Relaxed structures: amorphous SiO2/HfO2 with an oxide layer of 50% Ga and 50% Pr

Each slab has the added oxide between SiO2 below and HfO2 above. Learned potentials melted, quenched and relaxed it. DFT then relaxed only its middle, for up to 12 steps.

A slab (Ga4Hf24O108Pr4Si24), relaxed in r2SCAN:
164
Lattice="10.5 0 0 0 10.5 0 0 0 29" pbc="T T F"
O 7.79 6.24 5.222
O 10.41 6.859 5.212
O 4.939 6.402 5.274
O 6.233 4.165 5.447
O 9.533 4.225 5.552
O 2.525 7.428 5.597
O 0.733 9.463 5.583
O 2.498 0.951 5.762
O 7.831 2.153 5.844
Si 6.339 5.727 5.777
Si 9.263 5.832 5.805
O 10.414 1.648 5.869
Si 0.988 7.881 5.933
O 5.089 1.95 6.006
Si 1.001 0.464 6.21
Si 6.422 2.822 6.315
Si 9.294 2.764 6.278
Si 3.802 6.824 6.389
Si 3.625 1.691 6.674
O 2.949 3.075 7.16
O 3.467 5.588 7.422
O 6.349 5.993 7.384
O 9.305 6.053 7.429
O 4.55 7.909 7.354
O 0.857 7.606 7.535
O 0.977 0.293 7.816
O 1.061 4.887 7.772
O 3.947 0.714 7.907
O 9.174 3.035 7.902
O 6.599 3.22 7.902
O 7.126 8.416 7.859
Si 2.572 4.368 8.035
Si 5.906 7.375 8.089
Si 0.24 6.236 8.165
O 9.079 9.995 8.547
O 6.504 0.295 8.652
Si 7.905 3.385 8.879
Si 7.565 9.588 8.878
Si 4.941 0.426 9.146
Si 0.06 10.397 9.061
O 7.925 4.962 9.338
O 2.752 4.054 9.619
O 10.33 6.219 9.743
O 5.65 7.282 9.696
O 4.371 9.539 9.744
O 0.018 1.209 9.983
O 0.699 9.2 9.981
O 8.022 2.562 10.239
O 4.912 1.574 10.281
Si 8.946 5.603 10.386
O 7.505 9.192 10.442
Si 4.613 8.188 10.595
O 3.334 7.17 10.692
Si 2.512 3.799 11.207
O 8.293 6.78 11.28
O 9.259 4.399 11.433
Si 0.312 1.493 11.538
O 1.327 2.755 11.566
Si 8.152 8.345 11.646
Si 0.631 9.144 11.607
Si 5.093 2.166 11.791
Si 8.206 3.035 11.889
O 3.892 3.305 11.905
O 1.931 5.222 11.857
Si 2.576 6.74 12.042
O 6.537 2.831 12.093
O 4.891 8.64 12.108
O 9.606 8.902 12.052
O 1.026 0.139 12.151
O 9.351 1.753 12.239
O 1.407 7.871 12.254
O 4.898 0.983 12.897
O 7.31 8.626 12.96
Ga 5.824 9.836 13.12
O 3.415 6.609 13.391
O 8.372 3.585 13.511
Pr 10.169 4.979 13.663
O 0.467 2.962 14.374
O 6.701 10.495 14.624
Pr 8.758 1.652 14.832
O 10.419 9.967 14.895
O 3.615 9.528 14.976
O 9.18 6.557 15.069
Hf 3.907 7.52 15.056
Pr 8.361 8.705 15.149
O 5.84 7.737 15.336
Pr 4.904 1.043 15.742
Hf 1.668 9.853 15.718
O 1.887 7.749 15.76
O 2.485 1.328 15.899
O 6.796 2.444 15.882
O 0.35 4.96 16.087
Hf 1.199 2.865 16.154
O 7.013 5.536 16.451
O 3.744 6.042 16.502
O 10.265 1.71 16.695
Ga 6.734 3.85 16.997
Hf 9.038 5.962 16.97
Hf 1.699 6.154 17.027
Ga 6.263 7.153 17.04
O 8.48 10.281 16.996
O 8.032 7.684 17.361
O 8.547 4.03 17.747
O 2.049 4.075 17.706
O 5.441 9.059 17.683
O 1.24 9.669 17.697
O 5.035 3.844 17.809
O 0.187 6.945 18.076
O 5.628 1.285 18.18
Hf 10.046 0.313 18.286
Hf 6.951 10.356 18.31
Ga 4.089 5.389 18.362
O 5.499 6.571 18.704
O 2.749 6.831 18.78
O 8.303 1.139 19.167
O 0.222 1.922 19.193
Hf 1.418 8.352 19.376
O 3.167 1.846 19.49
Hf 4.955 2.697 19.513
Hf 8.764 3.088 19.546
Hf 4.918 8.315 19.516
Hf 1.721 3.176 19.555
O 6.839 3.694 19.95
O 3.541 4.368 19.935
O 3.201 9.246 19.916
O 10.383 9.539 19.895
O 10.367 4.264 20.026
O 6.573 9.403 19.996
O 1.572 2.967 21.635
O 5.069 2.966 21.635
O 8.57 2.966 21.636
O 1.568 8.216 21.636
O 5.071 8.216 21.638
O 8.57 8.216 21.638
O 1.572 0.241 21.831
O 5.073 0.241 21.83
O 8.57 0.24 21.835
O 1.574 5.492 21.828
O 5.07 5.491 21.831
O 8.571 5.489 21.834
Hf 3.321 4.377 22.12
Hf 6.82 4.378 22.12
Hf 10.322 4.378 22.119
Hf 3.321 9.628 22.12
Hf 6.821 9.627 22.124
Hf 10.321 9.627 22.122
Hf 1.572 1.714 23.218
Hf 5.072 1.712 23.218
Hf 8.571 1.712 23.22
Hf 1.573 6.961 23.218
Hf 5.071 6.962 23.22
Hf 8.572 6.962 23.221
O 3.322 0.565 23.645
O 6.82 0.565 23.649
O 10.322 0.565 23.645
O 3.321 3.005 23.591
O 6.817 3.004 23.59
O 10.322 3.004 23.589
O 3.322 5.814 23.647
O 6.819 5.815 23.644
O 10.324 5.812 23.644
O 3.317 8.255 23.59
O 6.821 8.254 23.596
O 10.321 8.252 23.593

A slab (Ga4Hf24O108Pr4Si24), relaxed in r2SCAN:
164
Lattice="10.5 0 0 0 10.5 0 0 0 29" pbc="T T F"
O 7.074 5.351 5.244
O 8.519 3.264 5.314
O 4.987 6.878 5.403
O 9.658 9.838 5.435
O 0.181 1.954 5.583
O 0.359 4.674 5.595
O 10.15 7.222 5.606
O 5.812 2.971 5.682
O 3.707 4.437 5.718
O 2.232 6.563 5.673
O 7.643 7.976 5.684
Si 7.146 3.866 5.912
Si 6.57 6.749 5.894
Si 9.993 3.36 6.006
Si 3.713 6.039 6.066
Si 9.18 8.419 6.111
Si 0.029 0.477 6.234
Si 0.732 6.16 6.175
O 3.584 1.677 6.327
Si 4.358 3.107 6.415
O 1.559 10.446 6.443
Si 2.772 0.63 7.285
O 7.267 3.893 7.537
O 6.54 6.491 7.482
O 9.819 3.483 7.617
O 9.779 0.637 7.679
O 3.912 6.239 7.67
O 9.44 8.628 7.73
O 0.684 6.24 7.805
O 3.672 9.899 7.887
O 4.418 3.445 7.986
O 2.139 1.494 8.513
Si 8.556 4.02 8.492
Si 5.299 6.483 8.494
O 8.817 5.601 8.815
Si 9.726 9.904 8.755
O 5.176 7.975 9.137
Si 10.248 6.448 9.184
Si 4.223 9.29 9.307
Si 4.793 3.756 9.497
O 5.389 5.267 9.595
O 8.388 10.334 9.615
Si 1.274 1.238 9.816
O 0.478 10.346 9.768
O 5.146 0.028 9.873
O 8.406 3.145 9.851
O 10.149 7.887 9.852
O 5.823 2.609 10.024
O 0.421 2.575 10.104
O 0.395 5.469 10.443
O 3.068 8.996 10.356
O 3.482 3.517 10.458
Si 5.577 1.222 10.817
Si 9.548 2.728 10.893
Si 8.268 0.092 11.185
O 2.216 1.202 11.167
Si 3.169 2.465 11.641
O 6.878 0.793 11.655
O 9.249 1.333 11.696
O 8.409 9.182 11.9
O 4.519 1.622 12.02
Si 10.378 5.333 11.955
O 9.585 3.852 12.088
O 9.314 6.494 12.294
Pr 2.415 9.352 12.41
Si 9.022 8.003 12.806
O 2.601 3.246 12.892
O 4.598 9.428 13.141
O 0.979 5.216 13.164
O 10.423 8.63 13.4
O 4.703 6.508 13.548
Pr 7.84 2.868 13.899
O 7.817 7.782 13.904
O 2.387 0.686 13.965
Si 1.933 4.197 14.015
O 7.12 5.033 14.051
Hf 5.72 8.028 14.09
O 5.447 3.115 14.304
Pr 4.764 0.901 14.64
O 7.051 0.821 14.771
O 9.803 1.188 14.893
Hf 5.14 5.021 14.878
O 3.018 4.908 14.963
O 1.257 3.2 15.142
Ga 10.268 8.475 15.243
Hf 1.191 1.16 15.365
Hf 8.076 6.021 15.485
O 9.901 6.768 15.543
O 6.153 6.751 15.727
O 5.042 9.16 15.662
O 8.762 4.001 15.785
O 1.273 9.41 15.783
Ga 8.415 0.548 15.911
O 8.866 9.261 16.207
O 5.028 4.326 16.889
O 2.39 1.066 17.108
Pr 2.199 4.299 17.281
O 5.091 0.857 17.425
O 8.25 1.719 17.392
O 7.657 5.56 17.499
O 3.252 6.33 17.469
Hf 5.362 9.309 17.541
O 0.03 5.168 17.622
Hf 8.899 3.786 17.732
Hf 1.686 9.584 17.715
O 10.422 10.442 17.914
O 7.197 9.836 18.028
Ga 8.953 9.348 18.127
Si 5.304 3.966 18.416
O 3.538 9.226 18.426
O 0.053 2.801 18.505
O 6.69 3.147 18.732
O 3.941 3.093 18.823
O 5.527 7.682 18.831
O 1.338 7.919 18.781
Hf 3.665 1.127 18.941
O 8.896 7.72 18.937
Hf 7.049 1.151 19.009
Hf 7.164 6.54 19.133
Hf 3.374 7.121 19.129
Hf 0.063 6.35 19.164
Ga 0.045 1.218 19.344
O 5.402 5.216 19.508
O 1.815 0.356 19.597
O 1.912 5.511 19.645
O 5.335 0.234 19.731
O 8.828 0.313 19.713
O 8.829 5.195 19.686
O 0.094 1.333 21.297
O 3.591 1.333 21.294
O 7.096 1.33 21.293
O 0.097 6.582 21.291
O 3.591 6.584 21.295
O 7.096 6.581 21.291
O 0.095 4.053 21.492
O 3.595 4.055 21.49
O 7.095 4.053 21.484
O 0.094 9.305 21.487
O 3.593 9.306 21.492
O 7.095 9.302 21.487
Hf 1.845 5.17 21.779
Hf 5.345 5.169 21.775
Hf 8.845 5.168 21.773
Hf 1.843 10.42 21.779
Hf 5.345 10.418 21.776
Hf 8.845 10.42 21.778
Hf 0.094 2.582 22.883
Hf 3.594 2.582 22.879
Hf 7.094 2.583 22.877
Hf 0.094 7.831 22.877
Hf 3.593 7.832 22.881
Hf 7.095 7.831 22.877
O 5.344 1.286 23.248
O 5.346 6.535 23.249
O 8.845 6.537 23.247
O 1.844 1.288 23.254
O 8.845 1.287 23.253
O 1.845 3.73 23.306
O 5.345 3.728 23.302
O 8.841 3.73 23.304
O 1.842 6.537 23.254
O 1.841 8.98 23.305
O 5.345 8.977 23.303
O 8.843 8.979 23.304

A slab (Ga4Hf24O108Pr4Si24), relaxed in r2SCAN:
164
Lattice="10.5 0 0 0 10.5 0 0 0 29" pbc="T T F"
O 1.726 0.815 5.338
O 8.563 4.352 5.392
O 4.494 1.259 5.537
O 8.873 7.211 5.471
O 9.904 9.843 5.459
O 7.326 1.817 5.662
O 9.898 2.016 5.696
O 2.766 3.223 5.719
O 5.592 3.574 5.943
Si 0.227 0.651 6
Si 2.967 1.622 6.03
Si 8.208 5.837 6.048
O 6.58 5.995 6
Si 8.563 2.838 6.077
Si 5.797 2.002 6.205
O 1.761 5.754 6.224
Si 9.53 8.482 6.287
Si 2.728 4.519 6.673
Si 5.654 4.928 6.809
O 0.451 7.987 6.841
O 4.114 5.325 6.934
Si 1.43 6.865 7.375
O 8.553 8.902 7.5
O 0.432 0.506 7.616
O 2.876 1.287 7.624
O 8.64 5.703 7.619
O 8.455 3.114 7.691
O 5.712 1.647 7.776
O 2.737 7.598 8.005
O 2.188 3.916 8.088
O 6.353 4.644 8.255
Si 7.969 4.474 8.465
Si 1.719 0.686 8.6
O 0.811 6.047 8.627
O 6.681 10.021 8.918
Si 8.082 9.222 8.998
Si 6.117 0.998 9.196
O 2.235 9.78 9.187
Si 1.855 4.953 9.306
Si 3.065 8.462 9.3
O 4.632 8.036 9.397
O 3.328 5.467 9.83
O 7.748 7.803 9.77
O 9.053 10.266 9.819
O 7.326 1.816 9.917
O 1.623 1.45 10.002
O 8.483 4.725 9.962
O 4.92 0.979 10.275
O 9.825 2.321 10.373
Si 4.147 6.753 10.368
Si 8.684 1.208 10.53
O 1.135 4.227 10.502
O 2.78 7.725 10.798
O 5.537 6.351 11.018
Si 6.908 7.294 11.109
O 10.234 6.596 11.201
Si 9.082 5.51 11.295
Si 0.171 3.296 11.36
Si 1.674 1.005 11.579
O 6.484 8.626 11.839
O 3.086 0.338 11.925
Si 4.586 1.055 11.875
O 7.816 6.258 11.969
O 0.51 10.417 12.043
O 8.564 0.988 12.14
O 9.662 4.24 12.2
O 1.165 2.392 12.302
O 4.292 2.607 12.312
Pr 0.849 7.962 12.6
O 5.641 0.435 12.917
Si 9.746 0.351 13.107
Ga 6.917 9.65 13.201
O 8.943 9.449 13.456
O 2.401 6.931 13.745
Si 4.049 2.799 13.923
O 10.236 1.163 14.337
O 3.19 4.117 14.386
O 3.19 1.504 14.451
O 5.438 2.778 14.742
O 9.535 6.872 14.839
O 6.901 8.891 14.849
O 0.676 9.107 14.82
Hf 2.808 5.954 15.296
O 4.842 6.382 15.367
Pr 1.293 2.526 15.498
Hf 9.232 8.733 15.498
O 9.354 3.269 15.67
O 4.065 9.041 15.783
Ga 2.177 9.009 15.876
Hf 9.587 5.236 15.989
O 1.123 4.907 16.054
Pr 4.752 0.863 16.181
Hf 5.769 7.959 16.197
O 8.388 0.249 16.495
Pr 5.424 4.358 16.472
Ga 8.31 2.107 16.629
O 1.819 7.332 16.59
O 7.701 5.22 16.691
O 3.476 2.755 16.834
O 7.895 7.94 16.957
O 6.506 2.337 17.146
O 2.043 10.306 17.183
O 10.057 8.938 17.522
O 3.407 5.722 17.631
O 6.029 9.578 17.595
O 1.016 2.697 17.851
O 5.905 6.503 17.916
O 9.92 5.879 17.959
Hf 1.452 6.17 18.23
Hf 8.176 9.702 18.247
O 8.674 2.685 18.402
Hf 7.908 6.244 18.444
O 4.251 0.996 18.745
Hf 3.046 2.677 18.703
Hf 0.982 9.697 18.742
O 4.879 3.832 18.923
Ga 6.65 2.759 19.017
O 9.764 0.308 19.131
Hf 10.335 2.193 19.281
Hf 4.565 6.041 19.27
Hf 5.115 9.853 19.307
O 1.652 7.841 19.353
O 6.998 0.751 19.476
O 2.164 4.525 19.508
O 7.331 4.562 19.514
O 4.355 8.018 19.451
O 7.644 8.042 19.503
O 1.79 1.028 19.573
O 0.713 2.675 21.127
O 5.963 2.676 21.133
O 0.711 6.177 21.128
O 5.96 6.178 21.133
O 0.71 9.675 21.128
O 5.959 9.677 21.134
O 3.242 2.676 21.326
O 8.49 2.677 21.33
O 3.239 6.176 21.327
O 8.488 6.179 21.331
O 3.238 9.677 21.327
O 8.488 9.677 21.331
Hf 2.127 0.927 21.611
Hf 7.377 0.928 21.619
Hf 2.129 4.425 21.611
Hf 7.378 4.427 21.617
Hf 2.126 7.926 21.611
Hf 7.375 7.928 21.62
Hf 4.713 2.675 22.717
Hf 9.965 2.676 22.715
Hf 4.711 6.175 22.717
Hf 9.964 6.177 22.714
Hf 4.71 9.676 22.718
Hf 9.964 9.676 22.715
O 0.759 0.927 23.082
O 3.566 0.927 23.14
O 6.008 0.926 23.09
O 8.818 0.927 23.143
O 0.759 4.424 23.082
O 3.567 4.426 23.141
O 6.008 4.426 23.087
O 8.82 4.429 23.142
O 0.759 7.927 23.085
O 3.566 7.926 23.139
O 6.007 7.926 23.092
O 8.819 7.928 23.143

A slab (Ga4Hf24O108Pr4Si24), relaxed in r2SCAN:
164
Lattice="10.5 0 0 0 10.5 0 0 0 29" pbc="T T F"
O 9.453 1.031 5.259
O 2.692 1.472 5.271
O 0.976 9.902 5.251
O 3.424 9.337 5.444
O 3.265 4.152 5.494
O 4.354 6.725 5.517
O 9.105 8.671 5.458
O 8.498 3.562 5.641
Si 9.963 10.041 5.771
O 0.69 3.065 5.889
O 5.934 4.643 5.929
Si 2.359 10.477 5.866
Si 2.338 2.895 6.022
O 8.193 6.123 5.984
Si 9.647 2.476 6.054
Si 4.397 5.188 6.132
Si 4.208 8.184 6.264
Si 7.524 4.675 6.369
O 5.645 8.907 6.543
Si 8.807 7.499 6.591
O 9.979 10.101 7.393
O 2.252 0.192 7.498
O 10.143 7.243 7.454
O 9.347 2.107 7.617
O 2.799 2.696 7.578
O 3.351 7.867 7.617
O 7.481 0.161 7.745
O 3.961 5.355 7.7
O 7.769 8.031 7.698
Si 6.704 9.219 7.728
O 7.533 4.379 7.955
Si 9.003 0.622 8.174
Si 2.952 1.328 8.443
Si 3.072 6.487 8.453
O 1.5 6.109 8.586
O 4.458 0.77 8.707
Si 0.358 7.249 8.898
O 5.94 9.104 9.135
O 0.817 8.781 9.398
Si 7.37 4.338 9.602
O 9.632 0.437 9.66
O 1.833 1.049 9.683
Si 5.03 10.225 9.842
O 6.553 2.997 9.968
O 3.584 6.744 9.957
Si 0.625 10.312 9.991
O 10.025 6.546 10.058
O 6.518 5.608 10.263
O 8.789 4.329 10.373
O 3.856 9.38 10.57
O 5.897 0.612 10.837
O 0.874 4.134 10.817
Si 10.121 5.136 10.92
O 4.107 2.584 10.993
Si 5.686 2.221 11.124
Si 3.716 7.847 11.126
O 0.697 10.382 11.594
Pr 2.041 2.474 11.766
Si 6.128 6.096 11.756
O 5.128 7.391 11.842
O 2.47 7.873 12.131
O 10.066 5.694 12.435
O 6.312 2.396 12.593
O 5.528 4.865 12.629
O 7.356 6.678 12.646
Ga 1.643 9.339 12.793
O 2.81 0.339 13.077
Ga 8.727 5.854 13.581
O 5.543 10.193 13.649
O 3.408 4.108 13.879
O 0.825 3.717 13.962
O 8.527 4.086 14.122
Si 4.938 4.742 14.14
Si 4.003 10.381 14.08
O 0.434 9.058 14.155
Pr 6.708 8.279 14.323
Pr 6.814 1.681 14.542
O 4.817 6.283 14.617
O 3.433 8.932 14.608
O 9.573 1.876 14.792
Si 9.859 3.474 14.774
Si 2.079 4.422 14.777
O 8.053 10.107 14.883
O 8.742 7.002 15.025
O 4.184 1.054 15.203
O 1.996 6.001 15.165
Hf 9.989 10.386 15.187
O 5.687 3.878 15.335
Hf 3.531 7.378 15.749
O 1.321 0.568 16.066
O 2.192 3.479 16.105
Ga 2.846 1.726 16.226
O 10.13 4.295 16.182
Pr 0.071 7.042 16.413
O 5.331 8.092 16.351
O 9.954 9.391 17.051
O 2.488 8.304 17.301
O 4.309 2.345 17.381
O 4.412 5.661 17.434
O 6.929 1.855 17.573
Hf 5.645 3.852 17.579
O 9.885 1.918 17.704
O 7.069 5.495 17.651
Hf 0.73 3.657 17.831
O 1.497 5.505 17.844
O 6.969 9.099 17.909
Hf 0.58 0.335 18.036
O 1.925 1.932 18.028
Hf 5.926 7.16 17.981
Ga 6.081 0.257 18.214
O 9.446 7.116 18.563
O 4.373 0.136 18.872
Hf 8.414 2.022 19.124
O 9.672 3.944 19.133
Hf 3.056 5.594 19.118
Hf 8.551 8.906 19.128
Hf 3.482 2.156 19.25
Hf 8.391 5.464 19.218
Hf 3.095 8.858 19.158
O 4.506 3.913 19.307
O 4.485 7.383 19.312
O 9.585 0.11 19.405
O 7.146 3.683 19.532
O 1.838 10.461 19.61
O 7.154 0.368 19.723
O 1.992 3.754 19.655
O 7.195 7.219 19.697
O 1.945 7.266 19.744
O 3.085 1.98 21.308
O 8.335 1.98 21.309
O 3.084 5.474 21.306
O 8.334 5.476 21.311
O 3.083 8.979 21.303
O 8.332 8.977 21.308
O 0.557 1.983 21.504
O 5.806 1.975 21.497
O 0.555 5.478 21.502
O 5.806 5.472 21.503
O 0.555 8.979 21.504
O 5.805 8.974 21.5
Hf 1.671 0.23 21.79
Hf 6.922 0.225 21.79
Hf 1.674 3.731 21.792
Hf 6.924 3.724 21.791
Hf 1.669 7.228 21.787
Hf 6.92 7.224 21.791
Hf 4.339 1.974 22.891
Hf 9.587 1.979 22.895
Hf 4.335 5.472 22.892
Hf 9.587 5.476 22.895
Hf 4.333 8.973 22.889
Hf 9.584 8.977 22.894
O 0.232 0.229 23.315
O 3.041 0.225 23.263
O 5.483 0.224 23.313
O 8.29 0.228 23.266
O 0.235 3.73 23.32
O 3.043 3.728 23.267
O 5.485 3.721 23.316
O 8.293 3.728 23.267
O 0.231 7.226 23.316
O 3.039 7.229 23.259
O 5.48 7.222 23.315
O 8.289 7.231 23.266

A slab (Ga4Hf24O108Pr4Si24), relaxed in r2SCAN:
164
Lattice="10.5 0 0 0 10.5 0 0 0 29" pbc="T T F"
O 9.097 1.572 5.203
O 8.231 4.339 5.292
O 7.171 6.848 5.294
O 8.261 9.441 5.349
O 0.413 10.182 5.593
Si 9.341 0.075 5.855
O 3.192 10.084 5.944
Si 8.939 3.014 5.995
O 5.529 4.785 5.964
Si 7.1 5.345 5.974
Si 7.196 8.347 5.981
O 5.653 8.899 5.999
O 5.599 0.946 6.178
O 2.897 3.779 6.417
O 10.487 3.394 6.506
Si 4.717 10.113 6.564
Si 1.708 10.411 6.576
O 1.726 1.472 7.015
O 7.702 2.66 7.019
Si 4.393 4.19 7.022
Si 1.526 3.075 7.08
Si 6.295 1.896 7.316
O 9.164 0.213 7.472
O 7.541 5.536 7.533
O 7.702 8.119 7.511
O 5.116 2.912 7.718
O 1.435 9.415 7.833
O 4.487 10.1 8.174
O 4.138 5.215 8.255
O 6.744 0.899 8.507
Si 7.386 6.855 8.477
O 1.603 3.578 8.613
Si 8.28 0.438 8.793
O 5.848 6.997 8.976
O 0.477 7.638 9.437
Si 1.314 9 9.368
Si 4.803 5.868 9.54
O 8.65 6.577 9.491
O 8.942 1.609 9.686
Si 4.019 10.164 9.745
O 8.305 9.696 9.811
O 2.818 9.087 9.943
Si 1.274 3.998 10.106
O 0.404 10.049 10.232
O 3.495 1.127 10.277
O 7.932 3.912 10.423
O 5.516 4.697 10.393
O 0.858 5.527 10.372
Si 10.054 6.651 10.401
O 3.707 6.567 10.457
O 0.005 3.253 10.702
O 5.229 9.689 10.722
Si 9.008 2.769 10.779
Si 9.498 9.65 10.903
O 2.565 3.549 10.99
Si 6.828 4.673 11.314
O 9.494 8.072 11.338
Si 2.864 2.006 11.527
O 7.136 6.157 11.753
O 9.709 6.022 11.926
O 1.415 1.545 12.031
Si 3.523 6.778 12.046
O 7.16 8.66 12.2
Si 5.573 9.089 12.188
O 8.726 2.377 12.332
Si 8.394 7.121 12.295
O 9.372 10.357 12.323
O 2.047 7.345 12.395
O 4.618 7.848 12.579
O 6.623 3.826 12.708
O 3.87 2.093 12.817
O 3.606 5.391 12.855
O 2.486 9.952 13.138
Pr 1.185 5.226 13.241
O 5.521 10.196 13.4
Hf 0.574 0.472 13.48
Si 7.897 3.088 13.542
O 8.493 7.302 13.92
Ga 2.142 8.366 14.072
Pr 7.893 10.031 14.196
Hf 3.751 0.565 14.274
O 8.88 4.229 14.26
Pr 4.668 4.044 14.452
O 0.45 9.124 14.481
O 7.148 2.12 14.581
O 9.553 1.082 14.749
O 1.825 1.334 14.767
Ga 8.082 5.816 14.881
O 1.924 6.723 14.887
O 6.32 5.511 15.049
O 2.196 4.124 15.163
O 3.582 9.261 15.391
O 4.053 1.995 15.722
Ga 0.026 9.091 16.288
O 8.655 9.32 16.28
Hf 2.167 2.55 16.352
O 4.213 5.611 16.491
Pr 8.487 2.047 16.666
Hf 2.167 5.852 16.698
O 8.201 6.269 16.659
O 0.38 5.012 17.061
Hf 6.085 5.89 17.084
O 0.523 7.495 17.091
O 1.075 10.299 17.148
O 5.971 8.033 17.226
Hf 4.109 8.779 17.217
O 6.927 3.886 17.315
O 6.596 0.561 17.445
O 0.343 2.354 17.383
O 2.487 3.944 17.861
Hf 9.625 6.39 18.046
O 2.957 7.392 18.098
Hf 7.673 9.275 18.109
O 3.831 10.429 18.193
O 8.986 0.398 18.496
Hf 0.396 0.494 18.836
Hf 0.756 3.911 18.864
O 9.18 4.451 18.924
O 8.84 7.961 18.886
Hf 5.449 0.69 19.045
O 6.291 5.733 19.187
Hf 7.233 4.067 19.286
Ga 1.782 7.633 19.508
O 0.851 6.006 19.562
O 6.244 9.515 19.623
O 6.12 2.455 19.722
O 0.996 9.254 19.715
O 0.889 2.206 19.801
O 2.293 0.602 21.382
O 7.545 0.609 21.389
O 2.295 4.106 21.384
O 7.545 4.099 21.389
O 2.294 7.603 21.387
O 7.544 7.604 21.388
O 5.017 0.605 21.578
O 10.266 0.603 21.578
O 5.017 4.103 21.582
O 10.267 4.105 21.58
O 5.018 7.603 21.583
O 10.266 7.604 21.581
Hf 0.881 2.354 21.864
Hf 6.134 2.354 21.874
Hf 0.882 5.855 21.87
Hf 6.131 5.853 21.872
Hf 0.882 9.354 21.868
Hf 6.131 9.355 21.869
Hf 3.545 0.602 22.968
Hf 8.797 0.603 22.972
Hf 3.545 4.102 22.97
Hf 8.797 4.103 22.973
Hf 3.546 7.602 22.971
Hf 8.796 7.603 22.972
O 2.251 2.354 23.337
O 2.251 5.854 23.345
O 7.502 5.855 23.345
O 2.251 9.358 23.343
O 7.502 9.357 23.343
O 4.692 2.351 23.396
O 7.502 2.357 23.352
O 9.945 2.353 23.393
O 4.693 5.852 23.396
O 9.943 5.853 23.396
O 4.692 9.353 23.393
O 9.943 9.354 23.396

A slab (Ga4Hf24O108Pr4Si24), relaxed in r2SCAN:
164
Lattice="10.5 0 0 0 10.5 0 0 0 29" pbc="T T F"
O 8.393 4.509 5.096
O 8.244 7.063 5.086
O 7.973 9.884 5.171
O 0.347 5.81 5.307
O 7.394 2.097 5.438
O 5.726 4.216 5.571
O 3.001 4.612 5.6
Si 9.213 5.822 5.622
O 9.852 1.128 5.774
Si 8.248 0.815 5.947
Si 7.237 3.66 5.875
Si 8.273 8.459 5.928
O 0.649 3.451 6.018
Si 1.443 4.853 6.111
O 4.195 2.248 6.207
Si 4.308 3.884 6.295
O 9.821 8.393 6.364
Si 0.405 1.994 6.655
O 1.873 1.411 6.905
O 9.158 5.789 7.249
O 1.326 9.439 7.174
Si 3.43 1.327 7.295
O 7.431 8.527 7.343
O 3.8 10.243 7.399
O 7.784 0.582 7.501
O 7.485 3.846 7.488
O 1.698 5.361 7.641
Si 0.031 8.687 7.767
O 4.382 4.26 7.898
O 10.147 2.132 8.05
O 3.086 7.684 7.962
Si 2.68 9.255 8.022
Si 8.338 4.94 8.346
Si 7.905 9.722 8.382
Si 1.965 6.646 8.58
O 0.535 7.417 8.637
O 9.495 9.501 8.711
O 3.798 1.893 8.767
Si 4.449 3.298 9.197
O 9.488 4.246 9.293
Si 9.832 2.676 9.48
O 5.979 2.949 9.557
O 7.486 5.647 9.573
O 2.49 9.724 9.582
O 7.165 9.848 9.78
O 8.46 1.999 10.04
O 2.323 6.096 10.045
O 0.602 2.197 10.242
O 3.733 3.946 10.482
Si 7.072 2.515 10.62
O 4.847 10.039 10.701
Si 3.251 10.084 10.996
Si 6.358 10.235 11.112
Si 2.73 5.035 11.178
Si 7.478 5.454 11.221
O 2.944 1.062 11.605
O 6.554 1.319 11.597
O 7.31 3.801 11.609
Ga 1.571 2.161 11.679
O 6.169 6.139 11.837
O 1.538 4.112 11.852
O 8.785 5.817 12.085
O 3.034 8.957 12.103
O 0.544 7.391 12.321
O 6.953 9.393 12.343
O 3.379 5.733 12.453
O 0.348 10.104 12.798
O 0.24 2.181 13.005
Ga 9.525 7.11 13.145
Ga 1.538 8.697 13.057
Hf 4.988 6.239 13.438
Si 10.227 0.771 13.662
Hf 0.448 4.227 13.685
O 8.646 0.868 13.947
Si 6.849 8.892 13.875
Pr 7.293 2.76 13.96
O 5.442 8.076 13.969
O 8.255 8.049 14.214
O 9.178 3.866 14.473
O 0.11 6.059 14.612
O 1.795 3.401 14.743
O 6.283 5.233 14.656
O 2.095 8.389 14.81
O 6.591 9.967 15.069
O 0.233 0.513 15.215
O 3.834 6.224 15.298
O 4.487 2.857 15.702
Hf 1.792 6.766 15.969
Pr 4.351 9.081 16.1
O 7.176 3.084 16.191
Ga 5.407 5.86 16.238
Pr 8.634 10.004 16.22
O 2.744 0.621 16.29
Pr 8.796 5.474 16.26
Si 1.174 0.376 16.546
Hf 2.622 2.885 16.467
Si 5.698 2.927 16.792
O 1.762 4.819 16.808
O 6.128 7.419 16.81
O 0.144 6.939 17.217
O 0.513 9.586 17.227
O 0.804 1.809 17.316
O 2.885 7.692 17.375
O 5.386 4.452 17.485
O 5.583 1.599 17.698
O 8.318 0.896 17.98
O 9.762 4.188 18.008
O 8.496 8.607 18.147
O 2.987 3.429 18.449
O 7.671 6.007 18.367
O 4.895 8.972 18.433
Hf 1.217 4.73 18.759
Hf 10.421 8.262 18.802
Hf 9.904 1.864 18.88
Hf 6.725 7.954 18.902
Hf 6.763 1.299 19.3
Hf 3.521 7.801 19.301
Hf 4.408 4.569 19.36
O 2.757 5.86 19.414
O 10.471 0.026 19.539
O 8.205 2.833 19.557
Hf 8.629 4.85 19.584
O 5.237 6.548 19.638
O 10.431 6.146 19.763
O 5.604 3.036 19.854
O 0.696 3.075 19.901
O 1.666 8.241 19.863
O 6.574 9.93 20.082
O 7.519 7.334 20.815
O 9.862 8.387 21.047
O 9.422 4.394 21.381
O 4.246 4.775 21.412
O 6.877 1.394 21.521
O 9.584 1.498 21.55
O 6.774 4.841 21.531
O 4.314 8.245 21.536
Hf 0.171 10.305 21.486
O 4.264 1.396 21.572
Hf 0.823 6.864 21.738
O 1.492 4.868 21.755
Hf 5.754 3.122 21.908
Hf 5.86 6.655 21.938
Hf 0.422 3.066 22.015
O 1.564 1.209 22.079
O 1.586 8.813 22.285
Hf 5.661 10.335 22.25
Hf 8.435 8.077 22.609
O 6.459 8.603 22.739
Hf 8.346 4.769 22.933
O 9.739 6.501 22.945
O 9.174 9.976 23.048
Hf 8.214 1.455 23.086
Hf 3.04 4.871 23.057
Hf 3.139 1.591 23.218
Hf 3.28 8.218 23.194
O 4.387 3.192 23.448
O 7.108 3.207 23.416
O 7.309 6.443 23.435
O 4.465 6.483 23.457
O 2.01 6.626 23.499
O 9.583 3.125 23.567
O 1.909 3.201 23.62
O 3.841 10.172 23.643
O 6.598 0.512 23.826
